Relaxed structures: amorphous SiO2/HfO2 with an oxide layer of 75% Ge and 25% Ga

Each slab has the added oxide between SiO2 below and HfO2 above. Learned potentials melted, quenched and relaxed it. DFT then relaxed only its middle, for up to 12 steps.

A slab (Ga2Ge6Hf24O111Si24), relaxed in r2SCAN:
167
Lattice="10.5 0 0 0 10.5 0 0 0 29" pbc="T T F"
O 3.506 0.895 5.177
O 6.03 0.002 5.305
O 0.724 1.404 5.328
O 8.492 1.073 5.405
O 3.828 8.836 5.617
Si 4.524 10.298 5.841
Si 2.151 1.126 6.06
Si 9.848 1.529 6.185
O 7.426 4.479 6.234
O 1.508 7.546 6.178
Si 7.138 0.727 6.25
O 4.62 3.964 6.29
O 1.972 4.996 6.387
O 9.909 5.659 6.468
O 9.697 3.078 6.591
Si 2.565 8.672 6.661
O 6.497 2.115 6.821
O 1.912 10.171 6.782
Si 6.124 3.7 6.893
Si 8.919 4.444 6.94
Si 0.924 6.165 6.852
O 2.488 2.455 6.956
Si 3.104 3.962 6.957
O 7.571 10.186 7.434
O 4.598 0.019 7.479
O 9.974 0.565 7.498
O 3.237 8.404 8.135
Si 8.942 10.105 8.316
O 6.092 4.233 8.436
O 3.309 4.565 8.422
O 0.801 6.593 8.421
O 8.658 4.427 8.558
O 9.435 8.549 8.551
Si 4.135 9.627 8.764
Si 0.092 7.719 9.347
O 3.104 0.165 9.433
Si 7.305 4.356 9.552
O 8.647 0.298 9.709
O 1.012 8.935 9.901
O 5.3 9.303 9.859
Si 3.019 4.216 9.973
O 2.731 2.651 10.272
O 1.793 5.139 10.421
O 7.716 3.174 10.616
O 10.157 6.789 10.615
Si 2.987 1.123 10.706
O 6.713 5.41 10.716
O 4.291 4.638 10.817
O 10.032 4.192 11.122
Si 0.454 5.492 11.219
Si 8.716 0.288 11.305
Si 0.903 9.631 11.369
Ge 5.551 10.112 11.427
O 1.651 0.567 11.454
O 4.412 0.945 11.508
Si 8.937 3.195 11.721
O 7.194 0.101 11.811
O 9.374 1.66 11.804
Si 5.484 5.043 11.78
O 9.821 9.694 11.779
O 1.687 8.65 12.35
O 0.883 5.833 12.744
O 5.34 8.967 12.713
O 5.717 3.757 12.768
O 4.96 6.234 12.755
O 8.836 3.627 13.291
Ge 1.356 7.357 13.424
O 7.946 8.147 13.858
Si 4.325 6.604 14.203
O 2.884 7.321 14.196
Ge 6.322 8.771 14.157
O 3.95 0.665 14.451
O 7.181 2.167 14.467
Ge 6.104 3.625 14.463
O 0.087 7.772 14.492
O 9.785 1.479 14.73
Si 8.741 2.714 14.655
O 6.712 5.166 14.902
O 5.344 7.579 15.015
Si 9.104 8.086 15.001
O 3.97 5.269 15.099
O 6.548 10.061 15.26
Ga 5.494 0.967 15.46
Ge 2.858 0.871 15.767
O 5.213 2.828 15.783
O 9.203 9.507 15.811
O 1.487 10.221 15.751
Ge 10.341 0.338 15.965
O 8.782 3.629 15.998
O 1.979 2.327 16.063
O 8.709 6.976 16.131
Ga 7.689 5.358 16.397
Si 3.576 5.406 16.669
O 4.181 0.893 17.077
O 3.508 6.955 17.208
O 2.258 4.764 17.331
O 10.193 1.286 17.467
O 4.745 4.775 17.587
O 7.03 1.5 17.769
O 7.169 4.097 17.838
O 6.942 6.616 17.789
Hf 1.588 2.844 17.926
Hf 5.326 2.741 17.986
O 0.081 6.743 18.011
O 6.983 9.107 18.013
O 0.07 9.171 17.973
O 10.372 3.893 18.09
O 3.506 9.14 18.135
Hf 8.689 2.719 18.192
Hf 8.788 7.869 18.199
Hf 1.778 7.923 18.314
Hf 5.249 7.947 18.263
O 3.459 2.911 18.685
O 1.721 1.101 19.117
Hf 10.484 0.022 19.435
Hf 7.013 0.091 19.391
Hf 3.559 0.168 19.426
Hf 3.503 4.938 19.444
O 5.274 1.214 19.525
Hf 0.061 5.348 19.473
Hf 6.923 5.354 19.487
O 8.8 1.224 19.615
O 2.006 6.436 19.598
O 5.097 6.49 19.605
O 8.704 6.465 19.639
O 5.409 3.916 19.901
O 8.644 3.929 19.914
O 1.652 3.964 19.936
O 1.706 9.18 19.947
O 5.284 9.212 19.911
O 8.784 9.181 19.868
O 0.009 5.097 21.562
O 3.494 5.098 21.563
O 6.998 5.097 21.558
O 0.007 10.348 21.566
O 3.502 10.346 21.57
O 7.006 10.347 21.572
O 0.008 2.571 21.765
O 3.505 2.57 21.763
O 7.01 2.572 21.76
O 0.002 7.822 21.758
O 3.501 7.821 21.764
O 7.003 7.821 21.755
Hf 5.255 3.687 22.044
Hf 8.759 3.686 22.047
Hf 1.756 3.688 22.051
Hf 1.751 8.939 22.051
Hf 5.253 8.938 22.054
Hf 8.754 8.939 22.05
Hf 3.499 6.349 23.148
Hf 0.002 6.353 23.148
Hf 7.001 6.351 23.143
Hf 0.008 1.099 23.154
Hf 3.507 1.101 23.154
Hf 7.008 1.104 23.154
O 1.752 5.059 23.524
O 5.249 5.058 23.513
O 8.752 5.06 23.514
O 1.754 10.308 23.526
O 5.256 10.309 23.527
O 8.761 10.308 23.524
O 1.758 2.25 23.581
O 5.259 2.251 23.574
O 8.757 2.251 23.581
O 1.748 7.501 23.578
O 5.253 7.498 23.576
O 8.749 7.501 23.575

A slab (Ga2Ge6Hf24O111Si24), relaxed in r2SCAN:
167
Lattice="10.5 0 0 0 10.5 0 0 0 29" pbc="T T F"
O 4.682 3.587 5.292
O 3.889 1.062 5.376
O 7.399 4.626 5.404
O 5.248 6.187 5.369
O 4.439 8.883 5.466
O 2.062 2.992 5.729
O 0.279 1.008 5.808
Si 5.783 4.693 5.787
Si 3.622 2.554 6.015
O 9.86 3.636 5.98
O 9.553 6.292 6.138
O 8.658 9.953 6.065
Si 5.192 7.603 6.164
Si 4.602 10.347 6.173
O 6.201 0.14 6.341
Si 0.587 2.57 6.3
Si 8.778 4.847 6.304
O 6.732 8.081 6.441
O 0.325 8.695 6.575
Si 10.162 10.208 6.606
Si 7.301 9.563 6.843
Si 10.303 7.266 7.229
O 5.727 4.439 7.38
O 4.367 7.405 7.534
O 3.867 2.398 7.634
O 4.069 10.345 7.718
O 1.017 6.368 7.845
O 0.714 2.523 7.916
O 8.222 4.952 7.851
O 10.142 0.188 8.16
O 7.586 9.566 8.446
Si 6.739 4.906 8.537
O 9.318 7.638 8.473
Si 4.22 1.172 8.66
O 8.692 2.046 8.776
Si 10.347 1.604 8.927
O 5.839 1.46 9.012
Si 4.479 6.776 9.008
O 5.944 6.107 9.226
O 3.175 5.898 9.315
Si 1.549 5.9 9.424
Si 8.491 8.661 9.438
Si 7.245 2.176 9.519
O 6.873 3.751 9.652
O 1.099 4.397 9.913
O 3.475 0.778 10
O 4.671 8.11 9.958
O 9.541 9.498 10.328
O 0.195 1.941 10.417
O 7.389 8.036 10.462
O 1.165 6.764 10.768
O 7.569 1.612 11.014
Si 1.013 3.217 11.026
Si 5.888 8.495 10.953
O 1.433 10.325 11.203
O 5.973 10.076 11.33
Si 2.636 0.896 11.37
O 2.406 2.512 11.39
Si 10.491 9.734 11.608
Si 6.571 0.895 12.019
O 5.471 7.781 12.328
O 0.289 3.506 12.411
Si 0.868 6.958 12.403
O 0.082 8.363 12.424
O 5.459 1.951 12.521
O 9.715 0.201 12.644
O 3.321 0.56 12.794
O 10.29 5.886 13.021
O 6.876 5.653 13.222
O 2.079 7.061 13.445
O 7.344 0.588 13.488
Si 4.235 1.638 13.606
Si 10.247 4.386 13.633
Ge 6.495 7.31 13.615
O 7.947 8.323 13.768
Ge 8.729 9.933 13.86
O 8.765 3.825 14.03
O 3.571 3.002 14.077
Ge 7.491 4.857 14.645
O 5.022 1.014 14.891
Ga 6.676 1.778 14.914
O 0.63 4.231 14.993
O 5.604 7.214 15.077
O 6.273 3.646 15.188
O 9.624 9.579 15.26
O 3.334 5.448 15.485
Hf 2.414 7.148 15.458
O 8.136 6.113 15.639
Hf 4.159 3.759 15.852
O 3.668 8.638 15.951
O 0.396 7.136 16.13
O 7.79 1.299 16.16
Hf 8.895 7.886 16.188
Ge 5.356 8.364 16.436
O 7.069 8.975 16.506
Ge 0.385 3.531 16.579
O 0.392 1.829 16.659
O 3.364 2.223 16.865
O 9.607 4.355 17.53
O 1.63 4.319 17.619
O 2.407 6.754 17.582
O 4.831 4.571 17.728
Hf 7.247 0.411 17.807
O 5.266 9.902 17.82
O 5.37 7.291 17.876
O 9.097 9.764 17.862
Hf 0.51 6.279 18.077
O 9.161 7.156 18.076
Hf 3.824 0.868 18.2
Hf 0.024 0.702 18.304
O 1.963 10.186 18.31
O 5.792 1.842 18.412
Ga 3.938 6.209 18.413
O 8.653 1.754 18.69
O 0.47 2.376 19.445
Hf 5.374 3.555 19.364
Hf 9.092 3.564 19.369
O 0.747 7.84 19.422
Hf 2.001 3.615 19.527
O 3.557 2.364 19.58
Hf 5.605 8.615 19.558
Hf 8.967 8.595 19.56
O 7.236 4.292 19.734
O 3.626 7.719 19.691
Ge 2.244 8.888 19.659
O 7.205 10.093 19.807
O 0.26 4.997 19.877
O 3.68 4.978 19.909
O 7.239 7.593 19.889
O 3.747 10.157 20.008
O 10.477 10.192 20.046
O 1.964 3.768 21.588
O 5.462 3.767 21.588
O 8.958 3.769 21.591
O 1.973 9.018 21.585
O 5.474 9.017 21.589
O 8.969 9.02 21.585
O 1.966 1.047 21.778
O 5.467 1.046 21.785
O 8.966 1.05 21.782
O 1.967 6.296 21.782
O 5.469 6.297 21.785
O 8.968 6.297 21.784
Hf 0.216 5.183 22.071
Hf 3.717 5.184 22.069
Hf 7.216 5.182 22.073
Hf 0.216 10.434 22.064
Hf 3.716 10.433 22.068
Hf 7.217 10.433 22.072
Hf 1.964 2.519 23.172
Hf 5.463 2.521 23.174
Hf 8.963 2.519 23.175
Hf 1.97 7.771 23.17
Hf 5.471 7.77 23.175
Hf 8.97 7.77 23.172
O 0.209 3.815 23.545
O 3.712 3.818 23.546
O 7.207 3.815 23.549
O 0.219 9.066 23.538
O 3.721 9.069 23.546
O 7.222 9.066 23.548
O 0.216 1.372 23.595
O 3.711 1.375 23.594
O 7.215 1.372 23.599
O 0.22 6.624 23.599
O 3.719 6.627 23.594
O 7.221 6.623 23.6

A slab (Ga2Ge6Hf24O111Si24), relaxed in r2SCAN:
167
Lattice="10.5 0 0 0 10.5 0 0 0 29" pbc="T T F"
O 6.951 3.549 5.199
O 6.337 0.711 5.269
O 8.089 6.135 5.525
O 4.456 2.57 5.57
O 9.718 8.455 5.582
Si 6.037 2.273 5.711
O 1.895 8.942 5.733
O 7.079 8.586 5.751
O 0.237 0.528 5.876
Si 8.378 7.651 6.117
O 2.039 2.406 6.206
Si 7.242 4.876 6.171
Si 0.393 9.435 6.175
O 4.548 9.423 6.241
Si 6.135 9.835 6.19
O 3.613 6.975 6.261
O 5.799 5.492 6.565
Si 3.227 8.515 6.588
O 9.952 2.892 6.697
Si 0.662 1.818 6.782
Si 3.451 2.865 6.825
O 3.433 4.455 7.107
Si 4.321 5.8 7.131
O 6.229 2.314 7.308
O 8.01 4.345 7.516
O 8.595 7.397 7.704
O 6.647 10.227 7.688
O 0.296 9.447 7.788
Si 8.977 3.139 7.98
O 3.767 2.085 8.243
O 2.76 8.645 8.162
Si 6.831 1.205 8.309
O 0.946 1.65 8.393
O 8.358 1.677 8.411
O 4.397 6.359 8.628
Si 1.286 8.733 8.85
O 0.512 7.299 9.026
Si 9.375 7.333 9.105
O 9.787 3.383 9.348
O 5.949 1.327 9.64
Si 4.369 1.723 9.739
Si 0.091 2.013 9.748
O 8.954 8.721 9.919
O 8.711 6.164 9.964
Si 4.872 6.436 10.178
O 1.48 9.535 10.241
O 3.619 0.424 10.35
O 9.726 0.768 10.379
O 5.613 5.051 10.635
O 5.997 7.539 10.572
O 1.082 2.475 10.89
O 4.316 2.864 10.882
O 3.45 6.719 10.95
Si 9.167 9.91 11.024
Ga 7.642 7.065 11.108
Si 2.51 10.257 11.296
Si 5.197 3.934 11.743
O 7.67 9.996 11.655
O 0.997 7.137 12.021
Si 2.599 7.38 12.138
O 3.044 8.988 12.238
O 10.172 9.359 12.172
O 1.995 0.757 12.449
Si 1.167 2.188 12.485
O 8.715 7.218 12.55
O 6.49 3.356 12.564
Si 10.196 7.836 12.754
O 4.358 4.662 12.877
O 1.871 3.477 13.062
O 10.219 1.894 13.202
Si 7.026 10.081 13.154
O 6.201 0.95 13.263
O 5.907 8.965 13.485
O 3.044 6.928 13.63
Si 6.482 2.403 13.898
O 8.401 10.188 14.117
Hf 2.933 4.809 14.175
O 10.493 7.875 14.356
Hf 4.135 8.862 14.438
Ge 9.423 1.289 14.651
O 7.895 2.3 14.727
O 5.299 2.744 14.958
O 0.865 5.016 15.124
O 0.223 0.025 15.165
O 3.897 0.161 15.15
O 2.465 2.948 15.425
O 7.373 8.117 15.733
Ga 0.782 6.781 15.764
O 2.242 8.512 15.761
Hf 9.121 8.919 15.757
O 3.514 5.514 15.883
O 9.946 2.539 16.014
Hf 3.957 1.886 16.144
Ge 0.943 3.547 16.141
O 4.83 8.097 16.065
O 9.569 6.92 16.433
Ge 1.447 10.007 16.39
O 8.484 0.065 16.647
O 8.053 4.488 16.951
Ge 6.393 7.838 17.137
O 2.22 0.866 17.189
Ge 8.316 2.821 17.32
Hf 3.458 6.972 17.264
O 1.491 6.468 17.449
O 0.301 9.208 17.466
O 6.677 2.063 17.728
Ge 8.784 5.953 17.678
O 5.427 6.411 17.691
O 1.255 3.582 17.825
O 3.986 2.664 18.067
O 6.199 9.395 18.052
O 7.685 7.131 18.259
Hf 7.894 0.232 18.513
O 9.079 1.948 18.598
O 3.487 8.589 18.601
O 9.819 5.352 18.886
Hf 2.18 2.02 19.1
O 3.378 5.785 19.071
Hf 1.254 5.513 19.261
O 8.971 9.457 19.436
Hf 5.433 2.206 19.471
Hf 5.252 5.814 19.633
Hf 0.358 9.193 19.576
O 3.886 0.824 19.706
Hf 4.865 9.408 19.656
O 1.214 0.458 19.956
O 6.457 0.524 20.036
O 6.128 4.021 19.989
O 1.755 3.737 20.14
O 1.136 7.423 20.079
O 5.872 7.601 20.152
O 10.428 2.225 21.746
O 10.428 5.726 21.747
O 10.429 9.225 21.748
O 5.177 2.226 21.753
O 5.178 5.725 21.753
O 5.179 9.225 21.752
O 2.456 2.22 21.948
O 7.704 2.221 21.948
O 2.456 5.721 21.946
O 7.704 5.721 21.947
O 2.457 9.221 21.944
O 7.706 9.22 21.948
Hf 1.344 0.47 22.232
Hf 6.593 0.469 22.237
Hf 1.343 3.971 22.231
Hf 6.592 3.971 22.237
Hf 1.343 7.471 22.23
Hf 6.592 7.471 22.237
Hf 3.928 2.219 23.337
Hf 9.181 2.22 23.332
Hf 3.928 5.72 23.337
Hf 9.18 5.72 23.333
Hf 3.928 9.219 23.335
Hf 9.181 9.219 23.334
O 5.224 0.472 23.709
O 10.475 0.474 23.704
O 5.224 3.972 23.711
O 10.475 3.972 23.703
O 5.224 7.473 23.71
O 10.476 7.473 23.705
O 2.784 0.47 23.759
O 8.036 0.47 23.76
O 2.783 3.971 23.759
O 8.035 3.971 23.759
O 2.783 7.47 23.758
O 8.035 7.47 23.761

A slab (Ga2Ge6Hf24O111Si24), relaxed in r2SCAN:
167
Lattice="10.5 0 0 0 10.5 0 0 0 29" pbc="T T F"
O 7.549 8.555 5.153
O 9.002 6.321 5.334
O 10.416 8.448 5.29
O 5.518 10.246 5.497
O 6.22 2.295 5.684
Si 8.935 7.883 5.694
O 3.552 1.296 5.794
O 8.865 1.651 5.878
O 2.024 6.709 5.947
O 2.268 9.375 5.906
O 0.997 1.225 6.023
O 8.237 4.099 6.144
O 0.493 4.634 6.093
Si 5.123 1.172 6.175
Si 1.264 8.144 6.193
Si 6.49 9.203 6.232
Si 2.34 0.419 6.428
Si 7.66 2.62 6.396
Si 9.44 5.14 6.362
Si 10.136 1.412 6.848
Si 1.809 5.321 6.813
O 3.163 4.462 7.115
O 5.609 8.139 7.087
O 8.773 8.165 7.302
O 7.305 10.165 7.28
O 9.89 0.076 7.726
O 0.75 8.021 7.742
O 5.156 1.197 7.812
O 9.471 5.821 7.84
O 10.246 2.674 7.876
O 2.434 0.303 8.038
O 7.465 2.416 8.001
Si 8.641 9.618 8.004
O 1.423 5.681 8.366
O 5.323 3.706 8.513
Si 4.047 4.688 8.507
O 4.529 6.225 8.519
Si 0.167 6.698 8.539
Si 5.025 7.752 8.563
Si 6.013 2.256 8.709
O 3.753 8.69 8.98
Si 2.966 10.013 9.32
Si 10.016 2.459 9.481
O 6.26 8.026 9.542
O 8.633 9.496 9.584
O 3.225 4.396 9.842
O 10.125 7.295 9.961
O 3.89 0.479 10.175
O 6.105 1.722 10.237
O 9.099 3.486 10.189
O 1.665 9.623 10.168
O 0.212 1.302 10.277
Si 9.269 8.491 10.703
Si 5.181 0.676 11.124
Si 0.816 0.011 11.192
Si 6.41 8.267 11.155
O 6.019 9.835 11.422
Si 3.01 4.365 11.453
O 7.986 7.982 11.521
O 2.522 2.828 11.688
O 7.102 4.421 11.699
O 10.145 9.499 11.653
Si 8.563 3.81 11.811
O 1.71 5.284 11.8
O 5.466 7.232 11.882
O 9.618 4.967 12.219
O 4.283 4.682 12.34
O 1.746 0.521 12.399
O 4.472 1.214 12.482
O 8.797 2.369 12.504
Ga 5.874 5.545 12.475
Si 2.911 1.667 12.727
Si 0.549 5.18 12.931
O 0.544 6.565 13.78
O 0.772 3.954 13.95
O 6.581 6.026 14.099
Ga 8.783 1.86 14.257
O 2.735 2.073 14.261
O 7.646 0.5 14.718
O 8.344 3.499 14.912
O 10.411 1.384 15.118
O 4.881 10.079 15.399
Hf 1.482 2.977 15.473
Ge 0.169 6.683 15.486
Ge 6.133 6.79 15.545
O 0.082 8.424 15.702
Ge 6.348 0.498 15.846
O 5.644 2.143 15.784
O 9.039 6.162 15.826
O 4.406 7.209 15.762
Ge 8.247 4.653 16.115
Hf 0.676 10.261 16.11
O 1.16 5.448 16.328
O 6.829 8.164 16.348
Ge 4.16 8.836 16.39
O 1.973 1.237 16.64
O 3.13 3.688 16.561
O 6.649 5.389 16.6
O 2.413 9.043 16.693
Ge 4.555 2.765 16.94
O 6.879 0.156 17.5
O 8.507 4.008 17.774
O 0.589 3.218 17.971
O 4.753 9.012 18.047
O 5.508 3.721 18.086
O 0.285 10.36 18.054
O 4.049 1.627 18.29
Hf 1.652 5.227 18.318
O 0.271 7.032 18.254
Hf 6.885 8.786 18.28
Hf 1.938 1.712 18.573
Hf 6.993 5.093 18.72
O 7.655 6.922 18.67
Hf 1.8 8.435 18.668
O 2.814 6.775 18.752
O 2.721 3.615 19.305
O 8.611 8.984 19.421
O 2.667 10.249 19.404
O 8.636 1.722 19.611
Hf 9.691 3.405 19.577
Hf 4.639 10.438 19.704
Hf 9.679 0.097 19.802
Hf 9.469 6.985 19.766
Hf 4.589 3.359 19.863
O 0.513 5.167 20.046
O 8.512 5.035 20.059
O 0.648 1.689 20.198
O 5.701 4.998 20.243
O 5.957 9.018 20.156
O 5.572 1.654 20.295
O 0.512 8.641 20.254
O 4.555 3.442 21.889
O 9.807 3.445 21.879
O 4.556 6.939 21.889
O 9.807 6.937 21.879
O 4.56 10.438 21.887
O 9.81 10.437 21.879
O 1.835 3.433 22.081
O 7.082 3.437 22.084
O 1.835 6.933 22.083
O 7.084 6.936 22.085
O 1.837 10.434 22.078
O 7.085 10.436 22.08
Hf 0.725 1.682 22.363
Hf 5.972 1.686 22.373
Hf 0.721 5.184 22.366
Hf 5.97 5.187 22.374
Hf 0.724 8.682 22.364
Hf 5.973 8.687 22.372
Hf 3.305 3.432 23.473
Hf 8.559 3.437 23.467
Hf 3.307 6.932 23.473
Hf 8.561 6.934 23.468
Hf 3.307 10.432 23.471
Hf 8.561 10.435 23.465
O 4.603 1.686 23.844
O 9.855 1.688 23.833
O 4.6 5.187 23.847
O 9.853 5.189 23.84
O 4.602 8.685 23.844
O 9.855 8.685 23.835
O 2.16 1.681 23.894
O 7.415 1.685 23.894
O 2.159 5.181 23.896
O 7.413 5.186 23.897
O 2.16 8.684 23.895
O 7.414 8.688 23.895

A slab (Ga2Ge6Hf24O111Si24), relaxed in r2SCAN:
167
Lattice="10.5 0 0 0 10.5 0 0 0 29" pbc="T T F"
O 5.884 4.93 5.273
O 6.747 2.186 5.359
O 7.482 9.965 5.426
O 4.007 6.961 5.558
O 6.456 7.503 5.571
O 4.28 2.982 5.722
O 2.395 1.121 5.841
O 2.08 8.963 5.766
Si 5.82 3.424 5.929
O 1.711 3.65 5.926
O 1.597 6.34 5.895
Si 5.43 6.338 6.001
Si 7.099 0.85 6.226
Si 2.645 7.499 6.247
Si 7.484 8.54 6.237
O 9.919 5.189 6.345
O 8.898 7.745 6.284
Si 2.865 2.581 6.362
Si 1.023 4.974 6.537
Si 1.762 10.338 6.596
O 0.201 0.15 6.926
O 5.765 0.5 7.126
O 8.332 1.097 7.246
Si 9.241 6.435 7.174
O 6.34 3.605 7.47
O 5.428 6.012 7.616
O 7.07 8.876 7.785
O 7.943 5.783 7.866
O 2.886 7.628 7.852
O 3.097 2.569 7.962
O 2.472 10.2 8.04
Si 9.657 0.679 8.056
O 1.308 4.886 8.139
Si 6.574 5.019 8.253
O 10.321 6.966 8.295
Si 6.027 9.979 8.376
Si 3.154 8.936 8.774
O 10.076 2.051 8.85
O 4.735 9.194 8.904
Si 0.473 5.768 9.213
O 9.594 10.078 9.229
Si 3.226 2.701 9.556
O 6.396 0.301 9.719
O 10.001 4.575 9.75
O 6.539 4.855 9.824
Si 0.018 3.056 10.024
O 1.684 2.803 10.141
O 3.855 4.092 10.091
O 2.47 8.687 10.205
O 4.085 1.489 10.309
O 1.24 6.406 10.449
Si 10.088 10.151 10.8
Si 5.294 0.52 10.928
O 7.7 2.796 10.977
O 0.89 0.522 11.12
Si 1.411 7.878 11.129
Si 6.918 4.196 11.239
O 10.463 8.614 11.201
O 8.789 0.278 11.58
O 10.199 2.824 11.598
Si 4.029 4.324 11.716
O 4.716 9.736 11.703
Si 7.856 1.527 11.998
O 5.555 3.886 12.048
O 6.305 1.005 12.147
O 7.814 5.252 12.074
O 3.886 5.899 12.066
Hf 1.423 2.091 12.302
O 2.992 3.34 12.481
O 1.96 7.613 12.618
O 6.826 7.822 13.148
Si 3.203 6.785 13.269
Ge 7.527 6.282 13.448
O 8.204 1.995 13.508
Hf 5.491 9.255 13.492
O 1.649 0.749 13.733
O 9.191 6.566 13.949
O 4.19 7.896 13.908
O 0.602 3.292 14.158
O 4.512 0.654 14.383
Ga 9.413 2.886 14.379
O 2.743 5.703 14.363
O 6.579 5.2 14.533
Ge 2.823 0.768 14.966
O 6.562 10.014 15.199
Hf 1.847 4.39 15.477
O 5.891 2.719 15.611
Ge 9.648 6.75 15.614
Ge 5.739 0.972 15.732
O 2.829 2.393 15.714
O 2.776 9.781 15.844
Ge 6.918 4.136 15.866
O 8.496 3.188 15.951
O 0.523 5.788 15.972
O 9.564 8.331 16.348
O 8.317 5.817 16.361
O 3.353 4.663 16.999
O 4.688 0.909 17.256
O 7.23 0.744 17.409
O 9.771 0.705 17.439
O 1.169 3.535 17.366
O 6.554 4.531 17.601
O 2.053 7.671 17.597
O 4.516 7.678 17.565
Hf 8.535 9.484 17.625
Hf 3.217 9.398 17.712
Hf 3.147 2.661 17.779
O 2.212 0.784 17.858
Hf 8.614 2.309 17.944
Ga 3.32 6.207 17.98
O 7.506 7.606 17.993
Ge 8.252 5.856 18.134
O 9.047 4.228 18.334
O 9.828 6.347 18.882
Hf 0.647 0.65 19.026
Hf 5.933 0.799 19.011
O 4.893 3.066 18.966
O 9.971 9.308 19.019
Hf 0.46 4.205 19.073
Hf 0.748 7.705 19.083
Hf 5.825 7.833 19.057
Si 5.767 4.487 19.205
O 4.754 5.801 19.247
O 4.738 9.608 19.168
O 10.049 2.318 19.388
O 1.92 5.859 19.443
O 7.229 9.622 19.423
O 7.315 2.302 19.51
O 1.983 9.415 19.516
O 2.078 2.641 19.553
O 7.134 5.653 19.574
O 0.826 0.71 21.155
O 6.077 0.707 21.157
O 0.822 4.197 21.165
O 6.073 4.197 21.159
O 0.825 7.696 21.155
O 6.076 7.697 21.153
O 3.351 0.7 21.346
O 3.347 7.694 21.343
O 8.601 0.704 21.353
O 3.347 4.196 21.359
O 8.598 4.2 21.362
O 8.598 7.702 21.35
Hf 2.231 2.447 21.645
Hf 7.483 2.451 21.647
Hf 2.23 5.944 21.644
Hf 7.483 5.95 21.642
Hf 2.235 9.448 21.632
Hf 7.485 9.452 21.64
Hf 4.817 0.697 22.736
Hf 10.07 0.701 22.74
Hf 4.818 4.195 22.742
Hf 10.066 4.199 22.748
Hf 4.816 7.694 22.732
Hf 10.067 7.7 22.737
O 0.859 2.447 23.119
O 6.107 2.449 23.116
O 6.106 5.949 23.108
O 0.857 5.952 23.116
O 6.106 9.448 23.104
O 0.858 9.452 23.099
O 3.667 2.443 23.171
O 8.919 2.45 23.176
O 3.668 5.95 23.168
O 8.917 5.955 23.17
O 3.668 9.445 23.157
O 8.919 9.451 23.168
